Relaxed surfaces of RbTe2Ni14Cu7Zn5 (P4mm)

Miller indices refer to the conventional cell with roughly a = 3.7 Å, c = 27.9 Å. A slab's termination, or an adsorbate's site, needn't be the most stable one. Unless it was free, the lattice is the bulk crystal's, which may come from another functional.

A (001) slab (14 Cu, 28 Ni, 2 Rb, 4 Te and 10 Zn atoms, net moment 9.8 μB), relaxed in r2SCAN with the first 52 atoms held:
58
Lattice="5.1941 0 0 0 5.1941 0 0 0 44.7205" pbc="T T F"
Ni 1.299 1.299 12.229
Ni 3.896 1.299 12.229
Ni 1.299 3.896 12.229
Ni 3.896 3.896 12.229
Zn 0 0 13.875
Ni 2.597 0 13.899
Ni 0 2.597 13.899
Zn 2.597 2.597 13.875
Ni 1.299 1.299 15.549
Ni 3.896 1.299 15.549
Ni 1.299 3.896 15.549
Ni 3.896 3.896 15.549
Ni 0 0 17.186
Zn 2.597 0 17.194
Zn 0 2.597 17.194
Ni 2.597 2.597 17.186
Ni 1.299 1.299 18.852
Ni 3.896 1.299 18.852
Ni 1.299 3.896 18.852
Ni 3.896 3.896 18.852
Zn 0 0 20.51
Ni 2.597 0 20.515
Ni 0 2.597 20.515
Zn 2.597 2.597 20.51
Ni 1.299 1.299 22.167
Ni 3.896 1.299 22.167
Ni 1.299 3.896 22.167
Ni 3.896 3.896 22.167
Ni 0 0 23.829
Zn 2.597 0 23.832
Zn 0 2.597 23.832
Ni 2.597 2.597 23.829
Ni 1.299 1.299 25.47
Ni 3.896 1.299 25.47
Ni 1.299 3.896 25.47
Ni 3.896 3.896 25.47
Zn 0 0 27.143
Zn 2.597 2.597 27.143
Cu 2.597 0 27.17
Cu 0 2.597 27.17
Cu 1.299 1.299 28.919
Cu 3.896 1.299 28.919
Cu 1.299 3.896 28.919
Cu 3.896 3.896 28.919
Cu 0 0 30.632
Cu 2.597 0 30.644
Cu 0 2.597 30.644
Cu 2.597 2.597 30.632
Cu 1.299 1.299 32.373
Cu 3.896 1.299 32.373
Cu 1.299 3.896 32.373
Cu 3.896 3.896 32.373
Rb 0 0 8.142
Te 2.597 0 10.569
Te 0 2.597 10.569
Te 2.597 0 34.228
Te 0 2.597 34.228
Rb 2.597 2.597 36.59

A (103) slab (28 Cu, 56 Ni, 4 Rb, 8 Te and 20 Zn atoms, net moment 20.5 μB), relaxed in r2SCAN with the first 75 atoms held:
116
Lattice="3.6728 0 0 0 30.8549 0 0 0 33.3855" pbc="T T F"
Te 1.836 0.502 12.503
Ni 1.836 5.811 12.566
Ni 1.836 11.105 12.625
Ni 1.836 16.389 12.679
Cu 1.836 21.878 12.811
Ni 0 2.053 13.096
Ni 0 7.34 13.151
Ni 0 12.648 13.214
Zn 0 17.952 13.276
Rb 0 28.256 13.283
Cu 0 23.493 13.428
Ni 1.836 3.614 13.692
Ni 1.836 8.896 13.746
Zn 1.836 14.203 13.809
Cu 1.836 19.611 13.91
Te 1.836 25.24 14.096
Ni 0 5.155 14.282
Zn 0 10.444 14.338
Ni 0 15.733 14.394
Cu 0 21.211 14.522
Ni 1.836 1.398 14.811
Zn 1.836 6.691 14.869
Ni 1.836 11.993 14.93
Cu 1.836 17.321 15.001
Cu 1.836 22.837 15.144
Zn 0 2.935 15.399
Ni 0 8.24 15.461
Ni 0 13.545 15.523
Cu 0 18.955 15.626
Te 1.836 30.045 15.933
Ni 1.836 4.499 15.997
Ni 1.836 9.794 16.055
Ni 1.836 15.077 16.109
Cu 1.836 20.566 16.241
Ni 0 0.742 16.527
Ni 0 6.028 16.582
Ni 0 11.337 16.645
Zn 0 16.64 16.707
Rb 0 26.944 16.714
Cu 0 22.181 16.859
Ni 1.836 2.302 17.123
Ni 1.836 7.584 17.176
Zn 1.836 12.892 17.24
Cu 1.836 18.299 17.341
Te 1.836 23.928 17.527
Ni 0 3.843 17.712
Zn 0 9.133 17.768
Ni 0 14.422 17.824
Cu 0 19.899 17.953
Ni 1.836 0.086 18.242
Zn 1.836 5.38 18.3
Ni 1.836 10.681 18.36
Cu 1.836 16.01 18.432
Cu 1.836 21.525 18.574
Zn 0 1.624 18.83
Ni 0 6.929 18.892
Ni 0 12.233 18.954
Cu 0 17.644 19.056
Ni 1.836 3.188 19.428
Te 1.836 28.734 19.364
Ni 1.836 8.482 19.486
Ni 1.836 13.766 19.54
Cu 1.836 19.255 19.672
Ni 0 4.717 20.012
Ni 0 30.285 19.957
Ni 0 10.025 20.076
Zn 0 15.328 20.137
Rb 0 25.633 20.145
Cu 0 20.869 20.29
Ni 1.836 0.99 20.554
Ni 1.836 6.273 20.607
Zn 1.836 11.58 20.67
Cu 1.836 16.988 20.772
Te 1.836 22.617 20.957
Ni 0 2.532 21.143
Ni 1.836 4.382 8.124
Zn 1.836 9.335 8.119
Zn 0 5.836 8.482
Ni 0 10.856 8.811
Te 1.836 2.033 8.887
Ni 1.836 7.125 9.241
Ni 1.836 12.355 9.32
Ni 0 3.529 9.596
Ni 0 8.6 9.651
Ni 0 13.835 9.918
Ni 1.836 4.978 10.33
Ni 1.836 10.186 10.36
Zn 1.836 15.493 10.354
Ni 0 6.472 10.894
Zn 0 11.714 11.013
Ni 0 16.992 11.095
Ni 1.836 2.703 11.321
Zn 1.836 8.01 11.471
Ni 1.836 13.309 11.519
Cu 1.836 18.62 11.628
Zn 0 4.225 11.972
Ni 0 9.518 12.041
Ni 0 14.852 12.093
Cu 0 20.263 12.26
Zn 0 7.822 21.231
Ni 0 13.097 21.261
Cu 0 18.611 21.421
Ni 1.836 9.442 21.681
Cu 1.836 14.667 21.835
Cu 1.836 20.197 22.146
Ni 0 10.931 22.317
Cu 0 16.269 22.391
Ni 1.836 12.451 22.879
Cu 1.836 17.854 23.061
Zn 0 13.901 23.595
Cu 0 19.401 23.856
Rb 0 23.086 23.926
Cu 1.836 15.533 24.092
Cu 0 16.884 24.68
Te 1.836 20.564 25.342
Cu 1.836 18.094 25.455
